Relaxed structures: R-3m RbLaO2(0001) on P63/mmc BN(0001)

4 cells of RbLaO2(0001) on 9 of BN(0001), with [2-1-10] along [11-20]; the film is strained by +0.8% and +0.8% in the plane and −0.5% along its normal. The learned potential PET-MAD placed the film on the substrate, for up to three pairs of terminations. DFT then relaxed up to 6 Å on each side of the interface, with the rest of the substrate held and the rest of the film rigid, and the same atoms of each slab alone.

The interface (54 B, 12 La, 54 N, 24 O and 12 Rb atoms), relaxed in r2SCAN+rVV10:
156
Lattice="7.5069 0 0 -3.7534 6.5011 0 0 0 51.84" pbc="T T F"
N 1.268 0.723 6.541
N 3.77 0.723 6.541
N 6.272 0.723 6.541
B 0.017 1.445 6.542
B 2.519 1.445 6.542
B 5.021 1.445 6.542
N 0.016 2.89 6.541
N 2.519 2.89 6.541
N 5.021 2.89 6.541
B -1.234 3.612 6.542
B 1.268 3.612 6.542
B 3.77 3.612 6.542
N -1.235 5.057 6.541
N 1.268 5.057 6.541
N 3.77 5.057 6.541
B -2.486 5.779 6.542
B 0.017 5.779 6.542
B 2.519 5.779 6.542
B 1.242 0.713 9.865
B 3.744 0.713 9.865
B 6.246 0.713 9.865
N -0.01 1.436 9.865
N 2.493 1.436 9.865
N 4.995 1.436 9.865
B -0.01 2.88 9.865
B 2.493 2.88 9.865
B 4.995 2.88 9.865
N -1.261 3.603 9.865
N 1.241 3.603 9.865
N 3.744 3.603 9.865
B -1.261 5.047 9.865
B 1.242 5.047 9.865
B 3.744 5.047 9.865
N -2.512 5.77 9.865
N -0.01 5.77 9.865
N 2.492 5.77 9.865
N 1.251 0.722 13.233
N 3.753 0.722 13.233
N 6.256 0.722 13.233
B 0 1.445 13.233
B 2.502 1.445 13.233
B 5.005 1.445 13.233
N 0 2.889 13.233
N 2.502 2.889 13.233
N 5.005 2.889 13.233
B -1.251 3.612 13.233
B 1.251 3.612 13.233
B 3.753 3.612 13.233
N -1.251 5.056 13.233
N 1.251 5.056 13.233
N 3.753 5.056 13.233
B -2.502 5.779 13.233
B 0 5.779 13.233
B 2.502 5.779 13.233
B 1.251 0.722 16.469
B 3.753 0.722 16.469
B 6.256 0.722 16.469
N 0 1.445 16.469
N 2.502 1.445 16.469
N 5.005 1.445 16.469
B 0 2.889 16.469
B 2.502 2.889 16.469
B 5.005 2.889 16.469
N -1.251 3.612 16.469
N 1.251 3.612 16.469
N 3.753 3.612 16.469
B -1.251 5.056 16.469
B 1.251 5.056 16.469
B 3.753 5.056 16.469
N -2.502 5.779 16.469
N 0 5.779 16.469
N 2.502 5.779 16.469
N 1.251 0.734 19.795
N 3.753 0.734 19.794
N 6.255 0.734 19.795
B 0 1.456 19.795
B 2.502 1.456 19.795
B 5.004 1.456 19.795
N 0 2.901 19.795
N 2.502 2.901 19.795
N 5.004 2.901 19.794
B -1.252 3.624 19.795
B 1.251 3.623 19.795
B 3.753 3.623 19.795
N -1.252 5.068 19.795
N 1.251 5.068 19.795
N 3.753 5.068 19.796
B -2.503 5.79 19.795
B 0 5.79 19.795
B 2.502 5.79 19.795
B 1.24 0.742 23.116
B 3.74 0.743 23.128
B 6.24 0.745 23.116
N -0.013 1.466 23.118
N 2.489 1.466 23.116
N 4.992 1.466 23.123
B -0.015 2.912 23.114
B 2.491 2.909 23.113
B 4.992 2.911 23.131
N -1.264 3.633 23.128
N 1.238 3.633 23.113
N 3.74 3.633 23.124
B -1.264 5.077 23.132
B 1.236 5.079 23.115
B 3.742 5.076 23.125
N -2.516 5.8 23.126
N -0.013 5.8 23.124
N 2.489 5.8 23.129
Rb -0.279 0.722 26.486
Rb 1.602 3.973 26.489
O 1.647 1.779 28.149
O 3.525 5.029 28.151
O 5.601 1.664 28.362
O -0.029 4.914 28.362
La 3.666 2.781 29.294
La -1.964 6.032 29.293
La -0.111 2.794 29.538
La 1.766 6.045 29.539
O 3.583 0.662 30.548
O -2.047 3.912 30.548
O -0.045 0.59 30.638
O 1.832 3.84 30.638
Rb 1.779 1.704 32.636
Rb 5.532 1.704 32.636
Rb -0.098 4.955 32.636
Rb 3.655 4.955 32.636
O -0.099 2.787 34.688
O 3.655 2.787 34.688
O -1.975 6.038 34.688
O 1.778 6.038 34.688
La -0.098 0.62 35.865
La 3.655 0.62 35.865
La -1.975 3.871 35.865
La 1.778 3.871 35.865
O 1.779 1.704 37.042
O 5.533 1.704 37.042
O -0.097 4.955 37.042
O 3.656 4.955 37.042
Rb -0.098 2.787 39.093
Rb 3.655 2.787 39.093
Rb -1.975 6.038 39.093
Rb 1.779 6.038 39.093
O -0.145 0.647 41.063
O 3.717 0.587 41.14
O -1.913 3.838 41.14
O 1.732 3.897 41.063
La 1.789 1.697 42.193
La 3.666 4.948 42.193
La 5.519 1.707 42.416
La -0.111 4.957 42.416
O 3.598 2.826 43.346
O -2.032 6.076 43.346
O 0.015 2.727 43.535
O 1.891 5.977 43.535
Rb 0.085 0.526 45.291
Rb 1.962 3.777 45.291

The strained slab of R-3m RbLaO2(0001) alone (12 La, 24 O and 12 Rb atoms), relaxed in r2SCAN+rVV10:
48
Lattice="7.5069 0 0 -3.7534 6.5011 0 0 0 32" pbc="T T F"
Rb -0.276 0.727 6.621
Rb 1.606 3.975 6.622
O 1.647 1.782 8.29
O 3.524 5.034 8.29
O 5.601 1.666 8.502
O -0.028 4.917 8.501
La 3.665 2.784 9.433
La -1.965 6.035 9.431
La -0.111 2.798 9.675
La 1.766 6.048 9.675
O 3.582 0.666 10.688
O -2.048 3.916 10.688
O -0.045 0.592 10.778
O 1.832 3.843 10.778
Rb 1.775 1.708 12.775
Rb 5.529 1.708 12.775
Rb -0.101 4.959 12.775
Rb 3.652 4.959 12.775
O -0.102 2.791 14.827
O 3.652 2.791 14.827
O -1.978 6.042 14.827
O 1.775 6.042 14.827
La -0.102 0.625 16.004
La 3.652 0.625 16.004
La -1.978 3.875 16.004
La 1.775 3.875 16.004
O 1.776 1.708 17.181
O 5.529 1.708 17.181
O -0.101 4.959 17.181
O 3.653 4.959 17.181
Rb -0.102 2.792 19.232
Rb 3.652 2.792 19.232
Rb -1.978 6.042 19.232
Rb 1.775 6.042 19.232
O -0.148 0.651 21.202
O 1.729 3.902 21.202
O 3.714 0.592 21.279
O -1.916 3.842 21.279
La 1.786 1.702 22.332
La 3.662 4.952 22.332
La 5.516 1.711 22.555
La -0.114 4.962 22.555
O 3.594 2.83 23.485
O -2.036 6.081 23.485
O 0.011 2.731 23.674
O 1.888 5.981 23.674
Rb 0.082 0.531 25.43
Rb 1.959 3.781 25.43
